Relaxed structures from a DFT study of interstitial H in amorphous In-Ga-Zn oxide (In:Ga:Zn = 5:1:3)

They can include metastable forms and reference structures, such as a clean host or a free molecule. Learned potentials proposed many of the starting structures, and made any amorphous part.

A periodic cell (Ga8In40O96Zn24), relaxed in r2SCAN:
168
Lattice="12.9704 0 0 0 12.9704 0 0 0 12.9704" pbc="T T T"
O 10.691 7.127 0.032
O 5.779 4.192 0.113
O 10.279 2.828 0.292
In 10.804 5 0.527
O 10.548 10.117 0.535
Zn 12.186 11.254 0.463
O 3.052 5.973 0.855
Zn 4.141 4.291 1.03
O 10.978 12.858 0.986
O 2.313 0.633 1.111
Zn 4.386 0.736 1.147
O 7.526 1.589 1.123
In 1.268 2.564 1.138
In 4.13 7.801 1.062
In 7.485 4.342 1.184
O 5.892 8.996 1.269
In 2.866 11.119 1.262
O 2.607 9.098 1.472
O 4.814 11.826 1.526
Zn 7.49 7.862 1.619
Zn 9.328 2.096 1.785
O 0.707 11.249 1.767
In 6.62 10.78 2.021
In 0.578 8.957 2.074
Ga 10.167 9.758 2.23
O 7.303 6.124 2.307
O 10.454 5.336 2.523
O 0.603 6.906 2.63
O 12.9 1.712 2.656
O 8.416 9.297 2.659
O 1.754 3.796 2.771
In 11.408 0.17 2.916
O 4.91 1.411 2.927
O 8.124 3.426 2.887
O 4.355 4.462 2.933
In 2.387 5.851 3.021
O 11.519 8.773 3.037
In 1.377 0.07 3.06
Zn 6.957 1.635 3.061
O 4.266 7.156 3.11
O 7.042 12.507 3.103
Zn 5.706 5.793 3.421
O 10.36 11.231 3.385
O 2.958 11.753 3.431
O 9.776 1.277 3.507
In 11.763 6.509 3.716
In 3.587 2.776 3.852
In 4.899 12.415 3.871
O 5.588 10.367 4.028
In 8.819 5.049 4.112
In 8.715 12.372 4.245
O 0.879 9.591 4.251
O 12.757 12.361 4.306
O 2.064 1.51 4.429
In 0.404 2.918 4.455
In 4.78 8.504 4.605
O 12.239 4.632 4.706
In 8.592 8.756 4.734
In 11.908 10.3 4.72
O 9.711 6.847 4.845
O 6.741 5.102 4.89
O 6.767 7.896 4.941
Zn 2.215 10.904 4.979
O 7.423 1.469 5.079
O 2.176 6.264 5.115
O 8.087 10.74 5.465
In 9.828 1.902 5.642
In 1.414 8.126 5.636
O 4.455 2.947 5.733
O 12.468 7.21 5.686
O 3.288 9.445 5.684
O 10.125 12.784 5.736
O 10.283 9.386 5.842
O 8.921 3.758 5.894
Zn 6.222 10.765 5.938
In 6.53 3.308 6.004
O 5.185 12.527 5.983
O 12.057 1.956 6.126
O 1.527 3.67 6.142
In 12.838 0.024 6.362
O 1.895 12.127 6.411
In 0.151 5.273 6.523
In 6.549 6.529 6.528
O 4.567 7.255 6.469
Zn 10.709 7.554 6.524
Zn 6.836 0.464 6.706
O 12.291 10.982 6.7
Zn 3.167 5.972 6.791
Ga 3.034 2.994 6.934
In 9.697 11.139 6.953
Zn 3.693 12.672 7.355
O 1.617 8.885 7.596
O 6.541 4.777 7.67
O 5.853 10.049 7.671
O 9.766 1.845 7.844
O 6.904 2.119 7.792
In 3.851 9.207 7.779
O 7.965 12.267 7.82
O 2.829 1.459 7.883
Zn 8.477 3.426 7.928
O 7.845 7.399 7.934
O 3.479 4.457 8.003
O 11.782 4.707 8.045
O 1.396 6.246 7.992
In 1.069 10.916 8.035
In 11.617 2.656 8.319
O 10.907 7.693 8.37
O 0.292 12.905 8.612
O 3.094 11.047 8.685
O 10.448 11.736 8.73
Zn 6.674 8.604 8.839
O 4.992 12.897 8.985
Ga 1.5 1.231 9.129
Zn 5.055 4.859 9.097
O 4.865 7.985 9.142
Zn 7.901 5.91 9.243
In 0.697 7.899 9.237
In 6.618 11.436 9.231
O 0.455 2.704 9.326
O 9.264 4.45 9.334
In 9.277 0.384 9.396
Zn 6.006 1.535 9.398
Zn 2.07 4.972 9.353
Zn 9.563 8.635 9.449
In 11.02 5.907 9.612
O 0.354 10.047 9.844
O 7.886 9.729 10.051
In 11.716 11.304 10.243
O 7.36 0.221 10.336
O 10.658 1.879 10.373
O 4.941 2.943 10.354
O 6.452 5.417 10.383
O 9.233 6.927 10.402
O 3.664 5.631 10.507
In 3.774 11.961 10.496
Ga 3.937 7.434 10.601
O 2.29 8.24 10.608
O 2.531 0.905 10.72
O 12.374 7.192 10.657
O 5.374 10.715 10.791
O 10.649 9.509 10.937
O 1.144 4.858 10.984
Zn 12.905 3.45 11.12
In 9.467 3.466 11.213
Ga 6.264 3.918 11.344
O 9.941 12.382 11.297
O 7.586 2.651 11.416
O 11.277 4.59 11.427
Ga 3.769 2.117 11.527
Zn 1.498 9.728 11.558
O 12.674 12.307 11.804
Ga 11.718 8.306 11.983
In 9.139 10.576 12.028
Zn 2.496 5.339 12.118
O 4.865 7.902 12.097
In 6.288 9.435 12.072
O 2.514 11.336 12.1
Ga 9.012 6.962 12.181
Zn 1.396 0.139 12.251
O 4.916 0.845 12.271
In 11.239 0.988 12.256
In 7.084 0.59 12.363
O 0.187 2.024 12.444
O 8.743 5.171 12.702
O 8.061 8.41 12.733
O 2.985 3.181 12.84
O 0.092 9.206 12.877
O 7.376 11.294 12.959
